Relaxed structures: Ni(111) on VC(001) (rock salt structure)

The metal film is strained to fit the substrate, and the learned potential PET-MAD placed it. DFT then relaxed the substrate's upper half and the film's two nearest planes, with the rest of the film rigid.

The substrate's slab alone (28 C and 28 V atoms), relaxed in r2SCAN+rVV10:
56
Lattice="2.9262 5.8524 0 -8.7786 2.9262 0 0 0 25.2418" pbc="T T F"
C -4.39 1.463 5.5
C -1.464 1.463 5.5
C -7.316 4.389 5.5
C -4.39 4.389 5.5
C -1.464 4.389 5.5
C 1.462 4.389 5.5
C -4.39 7.315 5.5
V 0 0 5.676
V -5.853 2.926 5.676
V -2.927 2.926 5.676
V 0 2.926 5.676
V -5.853 5.852 5.676
V -2.927 5.852 5.676
V 0 5.852 5.676
C 0 0 7.616
V -4.389 1.463 7.617
V -1.463 1.463 7.617
C -5.852 2.926 7.616
C -2.926 2.926 7.616
C 0 2.926 7.616
V -7.315 4.389 7.617
V -4.389 4.389 7.617
V -1.463 4.389 7.617
V 1.463 4.389 7.617
C -5.852 5.853 7.616
C -2.926 5.853 7.616
C 0 5.853 7.616
V -4.389 7.316 7.617
V 0.001 0.001 9.634
V -5.852 2.927 9.634
V -2.926 2.927 9.634
V 0.001 2.927 9.634
V -5.852 5.853 9.634
V -2.926 5.853 9.634
V 0.001 5.853 9.634
C -4.389 1.464 9.718
C -1.462 1.464 9.718
C -7.315 4.39 9.718
C -4.389 4.39 9.718
C -1.462 4.39 9.718
C 1.464 4.39 9.718
C -4.389 7.316 9.718
V -4.389 1.464 11.63
V -1.462 1.464 11.63
V -7.315 4.39 11.63
V -4.389 4.39 11.63
V -1.462 4.39 11.63
V 1.464 4.39 11.63
V -4.389 7.316 11.63
C 0.001 0.001 11.798
C -5.852 2.927 11.798
C -2.926 2.927 11.798
C 0.001 2.927 11.798
C -5.852 5.853 11.798
C -2.926 5.853 11.798
C 0.001 5.853 11.798

The strained film alone (48 Ni atoms), relaxed in r2SCAN+rVV10:
48
Lattice="2.9262 5.8524 0 -8.7786 2.9262 0 0 0 25.2418" pbc="T T F"
Ni -1.392 1.275 14.074
Ni -3.586 2.007 14.074
Ni -5.781 2.738 14.074
Ni 0.315 2.982 14.074
Ni -7.976 3.47 14.074
Ni -1.879 3.714 14.074
Ni -4.074 4.445 14.074
Ni 2.022 4.689 14.074
Ni -6.269 5.177 14.074
Ni -0.172 5.421 14.074
Ni -2.367 6.152 14.074
Ni -4.562 6.884 14.074
Ni -0.056 1.638 16.079
Ni -2.25 2.369 16.079
Ni -4.445 3.101 16.079
Ni 1.651 3.345 16.079
Ni -6.64 3.832 16.079
Ni -0.543 4.076 16.079
Ni -2.738 4.808 16.079
Ni -4.933 5.539 16.079
Ni 1.164 5.783 16.079
Ni -1.031 6.515 16.079
Ni -3.226 7.246 16.079
Ni -5.42 7.978 16.079
Ni -0.424 0.29 18.094
Ni -2.619 1.022 18.094
Ni -4.814 1.753 18.094
Ni -7.008 2.485 18.094
Ni -0.912 2.729 18.094
Ni -3.107 3.46 18.094
Ni -5.301 4.192 18.094
Ni 0.795 4.436 18.094
Ni -7.496 4.923 18.094
Ni -1.4 5.167 18.094
Ni -3.594 5.899 18.094
Ni -5.789 6.63 18.094
Ni -1.318 1.347 20.095
Ni -3.513 2.078 20.095
Ni -5.708 2.81 20.095
Ni 0.389 3.054 20.095
Ni -7.902 3.541 20.095
Ni -1.806 3.785 20.095
Ni -4.001 4.517 20.095
Ni 2.096 4.761 20.095
Ni -6.195 5.248 20.095
Ni -0.099 5.492 20.095
Ni -2.294 6.224 20.095
Ni -4.488 6.955 20.095
